Relaxed surfaces of Fe5Si3 (P4/mmm)

Miller indices refer to the conventional cell with roughly a = 2.8 Å, c = 11.2 Å. A slab's termination, or an adsorbate's site, needn't be the most stable one. Unless it was free, the lattice is the bulk crystal's, which may come from another functional.

A (104) slab (60 Fe and 36 Si atoms), relaxed in r2SCAN:
96
Lattice="2.8393 0 0 0 31.4404 0 0 0 23.9803" pbc="T T F"
Fe 0 1.969 6.925
Fe 1.42 3.949 6.937
Fe 0 17.689 6.925
Fe 1.42 19.669 6.937
Si 0 5.913 7.035
Fe 1.42 7.907 6.959
Si 0 21.633 7.035
Fe 1.42 23.627 6.959
Fe 0 9.851 7.101
Si 1.42 15.649 7.099
Fe 0 25.571 7.101
Si 1.42 31.369 7.099
Si 1.42 11.788 7.183
Si 1.42 27.508 7.183
Fe 0 13.695 7.255
Fe 0 29.416 7.255
Fe 1.42 1.84 8.912
Si 0 3.83 8.892
Fe 1.42 17.56 8.912
Si 0 19.55 8.892
Fe 1.42 5.816 9.015
Fe 0 7.783 8.957
Fe 1.42 21.536 9.015
Fe 0 23.503 8.957
Si 1.42 9.719 9.081
Fe 0 15.595 9.114
Si 1.42 25.439 9.081
Fe 0 31.315 9.114
Fe 0 11.628 9.18
Si 1.42 13.563 9.214
Fe 0 27.348 9.18
Si 1.42 29.283 9.214
Si 0 1.723 10.921
Fe 1.42 3.696 10.873
Fe 0 5.679 10.946
Si 0 17.443 10.921
Fe 1.42 19.417 10.873
Fe 0 21.399 10.946
Si 1.42 7.64 10.968
Fe 0 9.554 11.037
Si 1.42 23.36 10.968
Fe 0 25.275 11.037
Si 1.42 11.51 11.092
Fe 1.42 15.457 11.061
Si 1.42 27.23 11.092
Fe 1.42 31.177 11.061
Fe 0 13.494 11.154
Fe 0 29.214 11.154
Fe 0 3.588 12.826
Fe 0 19.308 12.826
Fe 1.42 1.625 12.92
Si 1.42 5.572 12.888
Fe 0 7.527 12.943
Fe 1.42 17.346 12.92
Si 1.42 21.292 12.888
Fe 0 23.248 12.943
Si 1.42 9.442 13.012
Fe 0 11.403 13.034
Si 1.42 25.162 13.012
Fe 0 27.123 13.034
Fe 1.42 13.386 13.108
Si 0 15.359 13.06
Fe 1.42 29.106 13.108
Si 0 31.079 13.06
Si 1.42 3.519 14.766
Fe 0 5.454 14.8
Si 1.42 19.239 14.766
Fe 0 21.174 14.8
Fe 0 1.487 14.867
Si 1.42 7.363 14.899
Fe 0 17.207 14.867
Si 1.42 23.083 14.899
Fe 0 9.299 15.023
Fe 1.42 11.266 14.965
Fe 0 25.019 15.023
Fe 1.42 26.986 14.965
Si 0 13.252 15.088
Fe 1.42 15.242 15.068
Si 0 28.972 15.088
Fe 1.42 30.962 15.068
Fe 0 3.386 16.725
Fe 0 19.107 16.725
Si 1.42 5.294 16.797
Si 1.42 21.014 16.797
Si 1.42 1.433 16.881
Fe 0 7.231 16.879
Si 0 11.169 16.945
Si 1.42 17.153 16.881
Fe 0 22.951 16.879
Si 0 26.89 16.945
Fe 1.42 9.175 17.021
Fe 1.42 13.133 17.043
Fe 1.42 24.895 17.021
Fe 1.42 28.853 17.043
Fe 0 15.113 17.055
Fe 0 30.833 17.055

A (103) slab (50 Fe and 30 Si atoms), relaxed in r2SCAN with the first 32 atoms held:
80
Lattice="2.8393 0 0 0 27.6184 0 0 0 25.0336" pbc="T T F"
Si 1.42 8.736 10.403
Si 1.42 22.545 10.403
Fe 0 6.804 10.693
Fe 0 20.613 10.693
Si 1.42 4.872 10.983
Si 1.42 18.682 10.983
Fe 0 2.923 11.259
Fe 0 16.732 11.259
Fe 1.42 0.979 11.54
Fe 1.42 14.789 11.54
Si 0 12.833 11.811
Si 0 26.642 11.811
Fe 1.42 10.877 12.082
Fe 1.42 24.687 12.082
Fe 0 8.934 12.362
Fe 0 22.743 12.362
Si 1.42 6.984 12.638
Si 1.42 20.794 12.638
Fe 0 5.053 12.928
Fe 0 18.862 12.928
Si 1.42 3.121 13.218
Si 1.42 16.93 13.218
Fe 0 1.172 13.494
Fe 0 14.981 13.494
Fe 1.42 13.037 13.774
Fe 1.42 26.847 13.774
Si 0 11.082 14.045
Si 0 24.891 14.045
Fe 1.42 9.126 14.317
Fe 1.42 22.935 14.317
Fe 0 7.182 14.597
Fe 0 20.992 14.597
Fe 1.42 4.635 7.127
Fe 1.42 18.444 7.127
Si 0 2.637 7.327
Si 0 16.446 7.327
Fe 1.42 0.687 7.541
Fe 1.42 14.496 7.541
Fe 0 12.549 7.801
Fe 0 26.358 7.801
Si 1.42 10.546 8.159
Si 1.42 24.356 8.159
Fe 0 8.614 8.467
Fe 0 22.423 8.467
Si 1.42 6.691 8.654
Si 1.42 20.501 8.654
Fe 0 4.75 8.995
Fe 0 18.559 8.995
Fe 1.42 2.797 9.318
Fe 1.42 16.606 9.318
Si 0 0.838 9.53
Si 0 14.648 9.53
Fe 1.42 12.694 9.788
Fe 1.42 26.503 9.788
Fe 0 10.749 10.145
Fe 0 24.558 10.145
Si 1.42 5.235 14.887
Si 1.42 19.044 14.887
Fe 0 3.343 15.096
Fe 0 17.153 15.096
Si 1.42 1.392 15.413
Si 1.42 15.201 15.413
Fe 0 13.191 15.697
Fe 0 27 15.697
Fe 1.42 11.223 16.041
Fe 1.42 25.032 16.041
Si 0 9.3 16.359
Si 0 23.109 16.359
Fe 1.42 7.322 16.603
Fe 1.42 21.132 16.603
Fe 0 5.408 16.875
Fe 0 19.217 16.875
Si 1.42 3.48 17.099
Si 1.42 17.289 17.099
Fe 0 1.622 17.248
Fe 0 15.432 17.248
Si 1.42 13.559 17.658
Si 1.42 27.368 17.658
Fe 0 11.544 17.899
Fe 0 25.353 17.899
